Relaxed surfaces of KXe34Cl (P-6m2)

Miller indices refer to the conventional cell with roughly a = 13.0 Å, c = 14.2 Å. A slab's termination, or an adsorbate's site, needn't be the most stable one. Unless it was free, the lattice is the bulk crystal's, which may come from another functional.

A (10-13) slab (3 Cl, 3 K and 102 Xe atoms), relaxed in r2SCAN+rVV10 with the first 42 atoms held:
108
Lattice="12.8045 0 0 6.4022 36.0181 0 0 0 28.3309" pbc="T T F"
Xe 6.402 19.056 12.05
Xe 8.512 28.334 12.031
Xe 17.097 28.334 12.031
Xe 12.804 28.422 11.994
Xe 10.665 19.142 12.142
Xe 14.943 19.142 12.142
Xe 2.118 8.67 12.717
Xe 6.402 8.706 12.702
Xe 10.686 8.67 12.717
Xe 10.724 35.431 12.73
Xe 14.885 35.431 12.73
Xe 6.402 35.429 12.79
Xe 4.309 15.708 13.439
Xe 8.495 15.708 13.439
Cl 6.402 25.008 13.411
Xe 10.575 25.033 13.4
Xe 15.033 25.033 13.4
Xe 12.804 15.694 13.631
Xe 4.227 5.297 14.117
Xe 8.578 5.297 14.117
K 12.804 5.292 14.119
Xe 8.541 32.007 14.21
Xe 17.068 32.007 14.21
Xe 12.804 32.011 14.336
Xe 12.804 21.594 14.828
Xe 4.339 21.658 14.801
Xe 8.466 21.658 14.801
Xe 6.402 12.322 14.972
Xe 10.724 12.366 15.012
Xe 14.885 12.366 15.012
Xe 2.109 1.909 15.523
Xe 6.402 1.878 15.536
Xe 10.696 1.909 15.523
Xe 6.402 28.518 15.6
Xe 10.712 28.663 15.726
Xe 14.897 28.663 15.726
Xe 6.402 18.18 16.244
Xe 12.804 8.814 16.3
Xe 10.695 18.092 16.281
Xe 14.914 18.092 16.281
Xe 4.263 8.9 16.392
Xe 8.541 8.9 16.392
Xe 4.311 2.575 7.748
Xe 8.493 2.575 7.748
Xe 8.588 29.438 7.679
Xe 17.021 29.438 7.679
Xe 6.402 9.724 8.301
Xe 12.804 18.942 8.317
Xe 2.126 9.73 8.374
Xe 10.678 9.73 8.374
Xe 4.323 18.775 8.4
Xe 8.481 18.775 8.4
Xe 10.669 25.958 9.127
Xe 14.94 25.958 9.127
Xe 8.635 35.259 9.072
Xe 16.973 35.259 9.072
Xe 6.402 25.956 9.288
Xe 4.27 6.288 9.85
Xe 8.534 6.288 9.85
Xe 10.617 15.463 9.773
Xe 14.992 15.463 9.773
Cl 12.804 35.782 9.757
Xe 12.804 6.234 9.972
Xe 6.402 31.814 10.515
Xe 10.741 31.912 10.496
Xe 14.867 31.912 10.496
K 6.402 15.956 10.569
Xe 12.804 22.555 10.633
Xe 4.333 22.569 10.707
Xe 8.471 22.569 10.707
Xe 4.307 12.143 11.213
Xe 8.498 12.143 11.213
Xe 12.804 12.105 11.286
Xe 6.402 2.954 11.45
Xe 2.097 2.896 11.456
Xe 10.707 2.896 11.456
Xe 8.503 25.223 17.011
Xe 17.106 25.223 17.011
Xe 6.402 34.505 17.017
Xe 10.707 34.457 17.037
Xe 14.902 34.457 17.037
Xe 12.804 25.208 17.131
Cl 12.804 14.437 17.166
K 12.804 30.622 17.625
Xe 2.098 5.465 17.74
Xe 10.707 5.465 17.74
Xe 4.15 14.784 17.715
Xe 8.655 14.784 17.715
Xe 6.402 5.513 17.933
Xe 8.618 31.138 18.48
Xe 16.991 31.138 18.48
Xe 10.68 21.737 18.609
Xe 14.929 21.737 18.609
Xe 6.402 21.819 18.641
Xe 2.054 11.469 19.117
Xe 10.75 11.469 19.117
Xe 6.402 11.352 19.243
Xe 4.263 2.02 19.379
Xe 8.542 2.02 19.379
Xe 12.804 2.067 19.417
Xe 12.804 17.251 19.882
Xe 6.402 27.645 19.907
Xe 10.736 27.848 19.883
Xe 14.873 27.848 19.883
Xe 4.241 18.312 20.118
Xe 8.564 18.312 20.118
Xe 12.804 7.917 20.615
Xe 12.804 32.618 20.599
